Relaxed point defects in Hf3W4C7 (P63/mmc)

Each is one defect in a periodic cell, named by the atoms that it adds and removes. Nearby atoms may have rearranged, and its site needn't be the most stable one. Unless it was free, the lattice is the bulk crystal's, which may come from another functional.

Cu in place of one Hf atom (C98CuHf41W56), relaxed in r2SCAN:
196
Lattice="-7.721 -2.6746 0 6.1768 -5.3492 0 0 0 37.5324" pbc="T T T"
Hf -3.056 -5.396 0
Hf -0.024 -5.401 0
Hf 3.145 -5.344 0
Hf -4.689 -2.679 0
Hf -1.52 -2.623 0
Hf 1.512 -2.628 0
Cu 0 0 0
C -1.543 -6.265 1.409
C 1.54 -6.244 1.385
C -6.198 -3.556 1.409
C -3.088 -3.566 1.389
C -0.001 -3.56 1.385
C 3.094 -3.568 1.385
C -1.524 -0.878 1.409
W -0.005 -7.132 2.667
W -4.621 -4.465 2.678
W 1.544 -4.458 2.667
W 4.635 -4.462 2.667
W -1.543 -4.444 2.678
W -3.101 -1.789 2.678
W 0.003 -1.779 2.667
C -1.544 -6.235 3.946
C 1.538 -6.242 3.947
C -6.172 -3.569 3.946
C 0.002 -3.56 3.947
C 3.093 -3.571 3.947
C -1.549 -0.894 3.946
C -3.088 -3.566 3.951
Hf -3.089 -5.349 5.326
Hf 0 -5.349 5.324
Hf 3.088 -5.349 5.324
Hf -4.633 -2.674 5.326
Hf -1.544 -2.675 5.326
Hf 1.544 -2.675 5.324
Hf 0 0 5.318
C -0.001 -7.133 6.725
C -4.633 -4.458 6.727
C -1.544 -4.458 6.727
C 1.544 -4.458 6.726
C 4.633 -4.458 6.725
C -3.088 -1.783 6.727
C 0 -1.782 6.725
W -1.544 -6.241 7.993
W 1.544 -6.241 7.993
W -6.177 -3.566 7.993
W -3.088 -3.566 7.993
W 0 -3.566 7.993
W 3.088 -3.566 7.993
W -1.544 -0.891 7.993
C 0 -7.132 9.388
C -4.633 -4.458 9.388
C -1.544 -4.458 9.388
C 1.544 -4.458 9.388
C 4.633 -4.458 9.388
C -3.088 -1.783 9.388
C 0 -1.783 9.388
W -1.544 -6.241 10.779
W 1.544 -6.241 10.779
W -6.177 -3.566 10.779
W -3.088 -3.566 10.779
W 0 -3.566 10.779
W 3.088 -3.566 10.779
W -1.544 -0.892 10.779
C 0 -7.132 12.045
C -4.633 -4.458 12.045
C -1.544 -4.458 12.045
C 1.544 -4.458 12.045
C 4.633 -4.458 12.045
C -3.088 -1.783 12.045
C 0 -1.783 12.045
Hf -3.088 -5.349 13.433
Hf 0 -5.349 13.433
Hf 3.088 -5.349 13.433
Hf -4.633 -2.675 13.433
Hf -1.544 -2.675 13.433
Hf 1.544 -2.675 13.433
Hf 0 0 13.433
C -1.544 -6.241 14.824
C 1.544 -6.241 14.824
C -6.177 -3.566 14.824
C -3.088 -3.566 14.824
C 0 -3.566 14.824
C 3.088 -3.566 14.824
C -1.544 -0.892 14.824
W 0 -7.132 16.103
W -4.633 -4.458 16.103
W -1.544 -4.458 16.103
W 1.544 -4.458 16.103
W 4.633 -4.458 16.103
W -3.088 -1.783 16.103
W 0 -1.783 16.103
C -1.544 -6.241 17.38
C 1.544 -6.241 17.38
C -6.177 -3.566 17.38
C -3.088 -3.566 17.38
C 0 -3.566 17.38
C 3.088 -3.566 17.38
C -1.544 -0.892 17.38
Hf -3.088 -5.349 18.766
Hf 0 -5.349 18.766
Hf 3.088 -5.349 18.766
Hf -4.633 -2.675 18.766
Hf -1.544 -2.675 18.766
Hf 1.544 -2.675 18.766
Hf 0 0 18.766
C 0 -7.132 20.152
C -4.633 -4.458 20.152
C -1.544 -4.458 20.152
C 1.544 -4.458 20.152
C 4.633 -4.458 20.152
C -3.088 -1.783 20.152
C 0 -1.783 20.152
W -1.544 -6.241 21.43
W 1.544 -6.241 21.43
W -6.177 -3.566 21.43
W -3.088 -3.566 21.43
W 0 -3.566 21.43
W 3.088 -3.566 21.43
W -1.544 -0.892 21.43
C 0 -7.132 22.708
C -4.633 -4.458 22.708
C -1.544 -4.458 22.708
C 1.544 -4.458 22.708
C 4.633 -4.458 22.708
C -3.088 -1.783 22.708
C 0 -1.783 22.708
Hf -3.088 -5.349 24.1
Hf 0 -5.349 24.1
Hf 3.088 -5.349 24.1
Hf -4.633 -2.675 24.1
Hf -1.544 -2.675 24.1
Hf 1.544 -2.675 24.1
Hf 0 0 24.1
C -1.544 -6.241 25.487
C 1.544 -6.241 25.487
C -6.177 -3.566 25.487
C -3.088 -3.566 25.487
C 0 -3.566 25.487
C 3.088 -3.566 25.487
C -1.544 -0.892 25.487
W 0 -7.132 26.754
W -4.633 -4.458 26.754
W -1.544 -4.458 26.754
W 1.544 -4.458 26.754
W 4.633 -4.458 26.754
W -3.088 -1.783 26.754
W 0 -1.783 26.754
C -1.544 -6.241 28.145
C 1.544 -6.241 28.145
C -6.177 -3.566 28.145
C -3.088 -3.566 28.145
C 0 -3.566 28.145
C 3.088 -3.566 28.145
C -1.544 -0.892 28.145
W 0 -7.133 29.54
W -4.633 -4.458 29.54
W -1.544 -4.458 29.54
W 1.544 -4.458 29.539
W 4.633 -4.458 29.54
W -3.088 -1.783 29.54
W 0 -1.783 29.54
C -1.544 -6.242 30.807
C 1.544 -6.241 30.806
C -6.177 -3.565 30.807
C -3.088 -3.566 30.806
C 0 -3.566 30.806
C 3.089 -3.566 30.806
C -1.543 -0.891 30.807
Hf -3.089 -5.349 32.208
Hf 0 -5.349 32.207
Hf 3.088 -5.35 32.207
Hf -4.632 -2.675 32.208
Hf -1.544 -2.675 32.208
Hf 1.544 -2.675 32.207
Hf 0 0 32.214
C 0.005 -7.129 33.586
C -4.637 -4.453 33.586
C -1.546 -4.464 33.586
C 1.544 -4.458 33.582
C 4.627 -4.455 33.586
C -3.082 -1.782 33.586
C 0 -1.789 33.586
W -1.547 -6.245 34.866
W 1.556 -6.235 34.854
W -6.179 -3.562 34.866
W -3.088 -3.566 34.865
W -0.001 -3.58 34.854
W 3.077 -3.558 34.854
W -1.539 -0.892 34.866
C -0.02 -7.146 36.123
C -4.638 -4.455 36.147
C -1.544 -4.463 36.147
C 1.544 -4.458 36.143
C 4.654 -4.468 36.123
C -3.084 -1.78 36.147
C -0.002 -1.759 36.123

Cu in place of one W atom (C98CuHf42W55), relaxed in r2SCAN:
196
Lattice="-7.721 -2.6746 0 6.1768 -5.3492 0 0 0 37.5324" pbc="T T T"
Hf -3.087 -5.349 0.007
Hf 0.001 -5.349 0.007
Hf 3.089 -5.349 0.005
Hf -7.72 -2.674 0.007
Hf -4.631 -2.674 0.005
Hf -1.543 -2.674 0.005
Hf 1.545 -2.674 0.004
C -1.543 -6.24 1.399
C 1.544 -6.241 1.398
C -6.174 -3.565 1.398
C -3.086 -3.567 1.398
C 0 -3.564 1.399
C 3.089 -3.567 1.399
C -1.543 -0.89 1.398
W -0.004 -7.131 2.682
W -4.63 -4.458 2.679
W -1.541 -4.461 2.682
W 1.544 -4.458 2.679
W 4.636 -4.453 2.682
W -3.087 -1.783 2.675
W 0.001 -1.781 2.679
C -1.543 -6.24 3.967
C 1.533 -6.241 3.95
C -6.18 -3.562 3.955
C -3.08 -3.576 3.95
C 0 -3.571 3.955
C 3.094 -3.563 3.955
C -1.538 -0.88 3.95
Hf 3.071 -5.353 5.313
Hf -4.619 -2.688 5.313
Hf -1.538 -2.657 5.313
Hf 1.545 -2.674 5.334
Hf -1.542 -8.016 5.384
Hf -3.082 -5.354 5.384
Hf -0.006 -5.351 5.384
C 0.054 -7.166 6.741
C -4.626 -4.462 6.734
C 1.539 -4.459 6.734
C 4.578 -4.486 6.741
C -1.54 -4.395 6.742
C -3.087 -1.783 6.72
C 0.003 -1.775 6.734
Cu -1.544 -6.241 7.787
W 1.565 -6.258 7.993
W -6.151 -3.568 7.987
W 3.075 -3.586 7.987
W -3.082 -3.54 7.993
W -0.009 -3.543 7.987
W -1.568 -0.899 7.993
C -4.613 -4.471 9.374
C 1.524 -4.465 9.374
C -3.087 -1.782 9.4
C 0.005 -1.759 9.374
C 0.106 -7.189 9.459
C 4.532 -4.518 9.459
C -1.545 -4.338 9.46
W -1.543 -6.24 10.643
W 1.553 -6.253 10.776
W -6.155 -3.57 10.775
W -3.079 -3.553 10.776
W 3.076 -3.581 10.775
W -0.005 -3.545 10.776
W -1.557 -0.89 10.776
C -0.006 -7.131 12.013
C -4.629 -4.461 12.044
C -1.539 -4.463 12.013
C 1.541 -4.456 12.045
C 4.638 -4.45 12.013
C 0.004 -1.778 12.044
C -3.087 -1.782 12.051
Hf -1.543 -8.021 13.405
Hf -3.086 -5.349 13.405
Hf 0 -5.349 13.405
Hf 3.089 -5.348 13.43
Hf -4.63 -2.675 13.43
Hf -1.542 -2.673 13.43
Hf 1.546 -2.674 13.427
C -1.543 -6.24 14.808
C 1.545 -6.237 14.813
C -6.178 -3.562 14.814
C -3.089 -3.567 14.813
C 0 -3.569 14.814
C 3.094 -3.564 14.814
C -1.54 -0.891 14.813
W 0 -7.13 16.09
W -4.631 -4.457 16.092
W -1.543 -4.458 16.09
W 1.545 -4.457 16.092
W 4.636 -4.456 16.09
W -3.087 -1.782 16.093
W 0.001 -1.782 16.092
C -1.543 -6.24 17.37
C 1.545 -6.24 17.371
C -6.175 -3.565 17.371
C -3.086 -3.566 17.371
C 0.001 -3.565 17.371
C 3.09 -3.566 17.371
C -1.542 -0.89 17.371
Hf -3.087 -5.348 18.76
Hf 0.002 -5.348 18.76
Hf 3.09 -5.348 18.76
Hf -7.72 -2.674 18.76
Hf -4.631 -2.674 18.76
Hf -1.543 -2.674 18.76
Hf 1.546 -2.674 18.761
C 0.001 -7.131 20.147
C -4.631 -4.457 20.147
C -1.543 -4.457 20.147
C 1.546 -4.457 20.147
C 4.634 -4.457 20.147
C -3.087 -1.782 20.147
C 0.001 -1.782 20.147
W -1.543 -6.24 21.426
W 1.546 -6.24 21.426
W -6.175 -3.565 21.426
W -3.087 -3.565 21.426
W 0.001 -3.565 21.426
W 3.09 -3.565 21.426
W -1.543 -0.891 21.426
C 0.001 -7.131 22.706
C -4.631 -4.457 22.706
C -1.543 -4.457 22.706
C 1.546 -4.457 22.706
C 4.634 -4.457 22.706
C -3.087 -1.782 22.706
C 0.001 -1.782 22.706
Hf -3.087 -5.348 24.1
Hf 0.001 -5.348 24.1
Hf 3.09 -5.348 24.1
Hf -7.72 -2.674 24.1
Hf -4.631 -2.674 24.1
Hf -1.543 -2.674 24.1
Hf 1.546 -2.674 24.1
C -1.543 -6.24 25.489
C 1.546 -6.24 25.489
C -6.175 -3.565 25.489
C -3.087 -3.565 25.489
C 0.001 -3.565 25.489
C 3.09 -3.565 25.489
C -1.543 -0.891 25.489
W 0.001 -7.132 26.756
W -4.631 -4.457 26.756
W -1.543 -4.457 26.756
W 1.546 -4.457 26.756
W 4.634 -4.457 26.756
W -3.087 -1.782 26.756
W 0.001 -1.782 26.756
C -1.543 -6.24 28.152
C 1.545 -6.24 28.152
C -6.176 -3.565 28.152
C -3.087 -3.565 28.152
C 0.001 -3.565 28.152
C 3.09 -3.565 28.152
C -1.543 -0.891 28.152
W 0.001 -7.132 29.546
W -4.631 -4.457 29.546
W -1.543 -4.457 29.546
W 1.545 -4.457 29.546
W 4.634 -4.457 29.546
W -3.087 -1.782 29.546
W 0.001 -1.782 29.546
C -1.543 -6.24 30.814
C 1.545 -6.24 30.814
C -6.176 -3.566 30.814
C -3.087 -3.566 30.814
C 0.001 -3.566 30.814
C 3.09 -3.566 30.814
C -1.543 -0.891 30.814
Hf -3.087 -5.349 32.199
Hf 0.001 -5.349 32.199
Hf 3.089 -5.349 32.199
Hf -7.72 -2.674 32.199
Hf -4.631 -2.674 32.199
Hf -1.543 -2.674 32.199
Hf 1.545 -2.674 32.199
C 0.001 -7.132 33.596
C -4.632 -4.457 33.596
C -1.543 -4.457 33.596
C 1.545 -4.457 33.596
C 4.634 -4.457 33.596
C -3.087 -1.783 33.596
C 0.001 -1.783 33.596
W -1.543 -6.24 34.877
W 1.545 -6.24 34.877
W -6.176 -3.566 34.877
W -3.087 -3.566 34.877
W 0.001 -3.566 34.877
W 3.089 -3.566 34.877
W -1.543 -0.891 34.877
C 0.001 -7.132 36.155
C -4.631 -4.457 36.155
C -1.543 -4.457 36.155
C 1.545 -4.457 36.155
C 4.634 -4.457 36.155
C -3.087 -1.783 36.154
C 0.001 -1.782 36.154

Cu in place of one C atom (C97CuHf42W56), relaxed in r2SCAN:
196
Lattice="-7.721 -2.6746 0 6.1768 -5.3492 0 0 0 37.5324" pbc="T T T"
C -1.542 -6.24 1.373
C 1.546 -6.241 1.373
C -6.176 -3.565 1.373
C -3.086 -3.565 1.374
C 0.001 -3.565 1.374
C 3.09 -3.565 1.373
C -1.542 -0.891 1.374
W 0.002 -7.132 2.649
W -4.632 -4.454 2.649
W 1.544 -4.46 2.649
W 4.638 -4.458 2.649
W -1.542 -4.459 2.651
W -3.088 -1.782 2.651
W 0.003 -1.781 2.651
C -1.537 -6.245 3.93
C 1.539 -6.242 3.93
C -6.174 -3.559 3.93
C -3.097 -3.56 3.926
C 0.002 -3.577 3.926
C 3.09 -3.565 3.918
C -1.533 -0.885 3.926
Hf -0.001 -5.362 5.344
Hf -3.09 -5.345 5.306
Hf 3.094 -5.348 5.307
Hf -7.707 -2.669 5.343
Hf -4.642 -2.665 5.343
Hf -1.543 -2.674 5.314
Hf 1.544 -2.678 5.307
C -4.619 -4.471 6.69
C 4.615 -4.46 6.69
C -1.561 -4.433 6.7
C 1.551 -4.439 6.69
C -3.057 -1.779 6.7
C -0.01 -1.81 6.7
C 0.002 -7.132 6.801
W -1.656 -6.178 7.934
W 1.656 -6.173 7.935
W -6.173 -3.695 7.934
W -3.092 -3.552 7.985
W -0.008 -3.577 7.985
W 3.09 -3.566 7.979
W -1.529 -0.894 7.985
Cu 0.002 -7.131 9.383
C -4.64 -4.491 9.384
C -1.587 -4.442 9.384
C 1.58 -4.447 9.384
C 4.608 -4.433 9.384
C -3.052 -1.752 9.383
C 0.01 -1.828 9.384
W -1.657 -6.179 10.833
W 1.656 -6.173 10.833
W -6.173 -3.695 10.833
W -3.092 -3.552 10.782
W -0.009 -3.577 10.782
W 3.089 -3.566 10.788
W -1.529 -0.894 10.782
C 0.001 -7.132 11.967
C -4.619 -4.472 12.077
C 4.615 -4.461 12.077
C -1.562 -4.434 12.068
C 1.551 -4.439 12.077
C -3.058 -1.78 12.068
C -0.011 -1.81 12.068
Hf -0.002 -5.362 13.423
Hf -7.708 -2.67 13.424
Hf -4.643 -2.665 13.424
Hf -3.091 -5.346 13.461
Hf 3.093 -5.348 13.46
Hf -1.544 -2.674 13.453
Hf 1.543 -2.678 13.461
C -1.538 -6.245 14.838
C 1.538 -6.243 14.837
C -6.175 -3.559 14.838
C -3.098 -3.56 14.841
C 0.001 -3.577 14.841
C 3.089 -3.566 14.849
C -1.534 -0.885 14.841
W 0.001 -7.132 16.118
W -4.633 -4.454 16.118
W -1.543 -4.459 16.116
W 1.543 -4.46 16.118
W 4.637 -4.458 16.118
W -3.089 -1.782 16.116
W 0.002 -1.781 16.116
C -1.543 -6.24 17.394
C 1.545 -6.241 17.394
C -6.177 -3.565 17.394
C -3.087 -3.565 17.393
C 0 -3.566 17.393
C 3.089 -3.566 17.394
C -1.543 -0.892 17.393
Hf -3.088 -5.349 18.776
Hf 0.001 -5.349 18.777
Hf 3.089 -5.348 18.776
Hf -7.72 -2.674 18.777
Hf -4.632 -2.674 18.777
Hf -1.543 -2.674 18.776
Hf 1.545 -2.674 18.776
C 0.001 -7.132 20.163
C -4.632 -4.457 20.163
C -1.543 -4.457 20.163
C 1.545 -4.457 20.163
C 4.633 -4.457 20.163
C -3.087 -1.782 20.163
C 0.001 -1.782 20.163
W -1.543 -6.24 21.44
W 1.545 -6.24 21.44
W -6.176 -3.566 21.44
W -3.087 -3.565 21.439
W 0.001 -3.565 21.439
W 3.089 -3.565 21.439
W -1.543 -0.891 21.439
C 0.001 -7.132 22.717
C -4.631 -4.457 22.717
C -1.543 -4.457 22.717
C 1.545 -4.457 22.717
C 4.634 -4.457 22.717
C -3.087 -1.782 22.717
C 0.001 -1.782 22.717
Hf -3.087 -5.348 24.105
Hf 0.001 -5.348 24.105
Hf 3.09 -5.348 24.105
Hf -7.72 -2.674 24.105
Hf -4.631 -2.674 24.105
Hf -1.543 -2.674 24.105
Hf 1.545 -2.674 24.105
C -1.543 -6.24 25.492
C 1.546 -6.24 25.492
C -6.175 -3.565 25.492
C -3.087 -3.565 25.492
C 0.001 -3.565 25.492
C 3.09 -3.565 25.492
C -1.543 -0.891 25.492
W 0.001 -7.131 26.757
W -4.631 -4.457 26.757
W -1.543 -4.457 26.757
W 1.546 -4.457 26.757
W 4.634 -4.457 26.757
W -3.087 -1.782 26.757
W 0.001 -1.782 26.757
C -1.543 -6.24 28.15
C 1.546 -6.24 28.15
C -6.175 -3.565 28.15
C -3.087 -3.565 28.15
C 0.002 -3.565 28.15
C 3.09 -3.565 28.15
C -1.543 -0.891 28.15
W 0.002 -7.131 29.542
W -4.631 -4.457 29.542
W -1.542 -4.457 29.542
W 1.546 -4.457 29.542
W 4.634 -4.457 29.542
W -3.087 -1.782 29.542
W 0.002 -1.782 29.542
C -1.542 -6.24 30.807
C 1.546 -6.24 30.807
C -6.175 -3.565 30.807
C -3.087 -3.565 30.807
C 0.002 -3.565 30.807
C 3.09 -3.565 30.807
C -1.542 -0.891 30.807
Hf -3.087 -5.348 32.194
Hf 0.002 -5.348 32.194
Hf 3.09 -5.348 32.194
Hf -7.719 -2.674 32.194
Hf -4.631 -2.674 32.194
Hf -1.542 -2.674 32.195
Hf 1.546 -2.674 32.194
C 0.002 -7.131 33.583
C -4.631 -4.457 33.583
C -1.542 -4.457 33.583
C 1.546 -4.457 33.583
C 4.634 -4.457 33.583
C -3.087 -1.782 33.583
C 0.002 -1.782 33.583
W -1.542 -6.24 34.86
W 1.546 -6.24 34.86
W -6.175 -3.565 34.86
W -3.087 -3.565 34.86
W 0.002 -3.565 34.86
W 3.09 -3.565 34.86
W -1.542 -0.891 34.86
C 0.002 -7.131 36.136
C -4.631 -4.457 36.136
C -1.542 -4.457 36.136
C 1.546 -4.457 36.136
C 4.634 -4.457 36.136
C -3.087 -1.782 36.136
C 0.002 -1.782 36.136
Hf -3.087 -5.348 37.523
Hf 0.002 -5.349 37.523
Hf 3.09 -5.348 37.523
Hf -7.719 -2.674 37.523
Hf -4.631 -2.674 37.523
Hf -1.542 -2.674 37.524
Hf 1.546 -2.674 37.523
